Relaxed point defects in Na2BeSiO4 (Pca21)

Each is one defect in a periodic cell, named by the atoms that it adds and removes. Nearby atoms may have rearranged, and its site needn't be the most stable one. Unless it was free, the lattice is the bulk crystal's, which may come from another functional.

One O vacancy (Be16Na32O63Si16), relaxed in r2SCAN:
127
Lattice="0 -9.7955 0 -9.8378 0 0 -9.8378 -9.7955 -13.8162" pbc="T T T"
O -16.602 -18.212 -13.8
O -11.709 -16.102 -13.755
O -17.799 -15.798 -13.806
O -16.637 -13.338 -13.815
O -11.707 -11.21 -13.802
Na -14.585 -17.217 -13.083
Na -9.775 -17.049 -13.013
Na -14.717 -12.379 -13.035
Na -9.782 -12.148 -13.026
Be -12.111 -14.767 -12.903
Be -17.029 -14.656 -12.907
Be -12.093 -9.854 -12.941
Be -17.003 -9.751 -12.912
O -15.586 -15.296 -12.41
O -10.679 -14.096 -12.381
O -15.577 -10.401 -12.403
O -10.647 -9.229 -12.416
O -13.041 -15.106 -11.6
O -17.951 -14.276 -11.614
O -13.017 -10.213 -11.631
O -17.935 -9.385 -11.62
Na -12.098 -17.318 -11.334
Na -16.976 -16.987 -11.315
Na -12.106 -12.421 -11.295
Na -17.035 -12.069 -11.272
Si -14.596 -14.82 -11.194
Si -9.666 -14.571 -11.188
Si -14.568 -9.92 -11.208
Si -9.652 -9.687 -11.204
O -9.962 -16.153 -10.899
O -14.901 -13.239 -10.904
O -9.929 -11.272 -10.915
O -14.846 -8.334 -10.925
O -14.905 -15.679 -9.837
O -9.951 -13.72 -9.819
O -14.871 -10.773 -9.843
O -9.964 -8.828 -9.849
Na -12.051 -14.882 -9.469
Be -14.623 -12.375 -9.538
Be -9.696 -12.117 -9.532
Na -12.072 -9.945 -9.459
Na -7.143 -9.625 -9.47
Be -14.603 -7.476 -9.543
Be -9.686 -7.231 -9.541
Na -7.157 -14.539 -9.443
O -13.087 -12.764 -9.062
O -13.058 -7.814 -9.061
O -8.139 -6.888 -9.085
O -8.166 -11.734 -9.037
O -10.757 -11.646 -8.366
O -15.646 -7.948 -8.355
O -15.67 -12.818 -8.339
O -10.71 -6.779 -8.331
Si -12.14 -12.312 -7.817
Si -7.227 -12.177 -7.785
Si -12.112 -7.416 -7.797
Si -7.201 -7.288 -7.819
Na -14.612 -14.717 -7.741
Na -9.725 -14.657 -7.703
Na -14.656 -9.856 -7.722
Na -9.709 -9.752 -7.736
O -11.715 -13.601 -6.907
O -7.978 -13.314 -6.887
O -12.9 -11.18 -6.922
O -6.832 -10.89 -6.86
O -11.728 -8.724 -6.895
O -7.943 -8.408 -6.894
O -12.849 -6.281 -6.884
O -6.801 -5.973 -6.936
Na -4.949 -7.249 -6.162
Na -9.902 -12.307 -6.106
Na -4.966 -12.147 -6.12
Na -9.862 -7.479 -6.096
Be -12.505 -9.871 -6.007
Be -7.577 -9.722 -5.977
Be -12.468 -4.942 -6.001
Be -7.561 -4.85 -6.008
O -9.038 -10.308 -5.46
O -4.102 -9.219 -5.503
O -8.986 -5.508 -5.477
O -4.076 -4.315 -5.507
O -11.602 -10.289 -4.705
O -6.656 -9.358 -4.681
O -11.546 -5.298 -4.694
O -6.633 -4.484 -4.717
Na -12.506 -12.453 -4.36
Na -7.55 -12.068 -4.406
Na -12.48 -7.497 -4.442
Na -7.442 -7.113 -4.357
Si -10.076 -9.917 -4.258
Si -5.098 -9.678 -4.288
Si -9.99 -5.013 -4.284
Si -5.079 -4.79 -4.305
O -4.825 -11.266 -4.007
O -4.817 -6.382 -4.041
O -9.691 -3.433 -3.997
O -9.957 -8.312 -3.939
O -9.726 -10.765 -2.91
O -4.777 -8.831 -2.93
O -9.685 -5.866 -2.915
O -4.767 -3.939 -2.946
Be -9.918 -7.426 -2.601
Be -4.992 -7.223 -2.629
Be -9.98 -2.579 -2.618
Be -5.062 -2.344 -2.634
Na -2.717 -9.995 -2.516
Na -7.581 -9.689 -2.512
Na -2.678 -5.041 -2.524
Na -7.58 -4.704 -2.531
O -1.683 -2.942 -2.164
O -6.611 -2.018 -2.175
O -6.526 -6.813 -2.108
O -8.869 -7.953 -1.499
O -3.899 -6.776 -1.514
O -8.95 -3.04 -1.425
O -4.02 -1.88 -1.445
Si -2.447 -7.45 -1.011
Si -7.499 -7.281 -0.891
Si -2.624 -2.532 -0.898
Si -7.542 -2.406 -0.898
Na -9.933 -9.842 -0.792
Na -4.991 -9.746 -0.794
Na -9.969 -4.941 -0.785
Na -5.022 -4.914 -0.835
O -2.971 -8.742 -0.074
O -3.031 -3.842 -0.016
O -7.922 -1.084 -0.02
